Relaxed crystal structures

BaYMn4P4 (P4/mmm), relaxed in r2SCAN:
{"group": "P4/mmm", "cell": {"a": 3.927, "c": 11.926}, "sites": [["Ba", "1a", 0, 0, 0], ["Y", "1d", 0.5, 0.5, 0.5], ["Mn", "4i", 0, 0.5, 0.2761], ["P", "2g", 0, 0, 0.3894], ["P", "2h", 0.5, 0.5, 0.1614]]}

MnP (Pnma), relaxed in r2SCAN:
{"group": "Pnma", "cell": {"a": 5.223, "b": 3.216, "c": 5.877}, "sites": [["Mn", "4c", 0.0037, 0.25, 0.1969], ["P", "4c", 0.1868, 0.25, 0.57]]}

Mn2P (P-62m), relaxed in r2SCAN:
{"group": "P-62m", "cell": {"a": 6.122, "c": 3.395}, "sites": [["Mn", "3f", 0.257, 0, 0], ["Mn", "3g", 0.5865, 0, 0.5], ["P", "2c", "1/3", "2/3", 0], ["P", "1b", 0, 0, 0.5]]}

MnP (P63/mmc), relaxed in r2SCAN:
{"group": "P6_3/mmc", "cell": {"a": 3.437, "c": 5.509}, "sites": [["Mn", "2a", 0, 0, 0], ["P", "2c", "1/3", "2/3", 0.25]]}

MnP2 (Pnnm), relaxed in r2SCAN:
{"group": "Pnnm", "cell": {"a": 5.079, "b": 5.846, "c": 2.743}, "sites": [["Mn", "2a", 0, 0, 0], ["P", "4g", 0.167, 0.3748, 0]]}

MnP2 (C2/m), relaxed in r2SCAN:
{"group": "C2/m", "cell": {"a": 7.926, "b": 3.19, "c": 6.865, "beta": 119.91}, "sites": [["Mn", "4i", 0.1602, 0, 0.2053], ["P", "4i", 0.402, 0, 0.0931], ["P", "4i", 0.1501, 0, 0.5354]]}

MnP4 (C2/c), relaxed in r2SCAN:
{"group": "C2/c", "cell": {"a": 5.117, "b": 10.567, "c": 5.968, "beta": 112.23}, "sites": [["Mn", "4e", 0, 0.9248, 0.25], ["P", "8f", 0.2339, 0.4221, 0.8275], ["P", "8f", 0.2702, 0.7712, 0.1872]]}

Mn3P4 (C2/m), relaxed in r2SCAN:
{"group": "I2/m", "cell": {"a": 5.856, "b": 3.261, "c": 10.004, "beta": 94.23}, "sites": [["Mn", "2a", 0, 0, 0], ["Mn", "4i", 0.9539, 0, 0.2603], ["P", "4i", 0.3355, 0, 0.3558], ["P", "4i", 0.3591, 0, 0.9106]]}

MnP (Fm-3m), relaxed in r2SCAN:
{"group": "Fm-3m", "cell": {"a": 4.998}, "sites": [["Mn", "4a", 0, 0, 0], ["P", "4b", 0.5, 0.5, 0.5]]}

MnP2 (Pnnm), relaxed in PBE:
{"group": "Pnnm", "cell": {"a": 5.081, "b": 5.788, "c": 2.728}, "sites": [["Mn", "2a", 0, 0, 0], ["P", "4g", 0.1721, 0.3725, 0]]}

MnP (P-6m2), relaxed in r2SCAN:
{"group": "P-6m2", "cell": {"a": 3.408, "c": 2.913}, "sites": [["Mn", "1a", 0, 0, 0], ["P", "1d", "1/3", "2/3", 0.5]]}
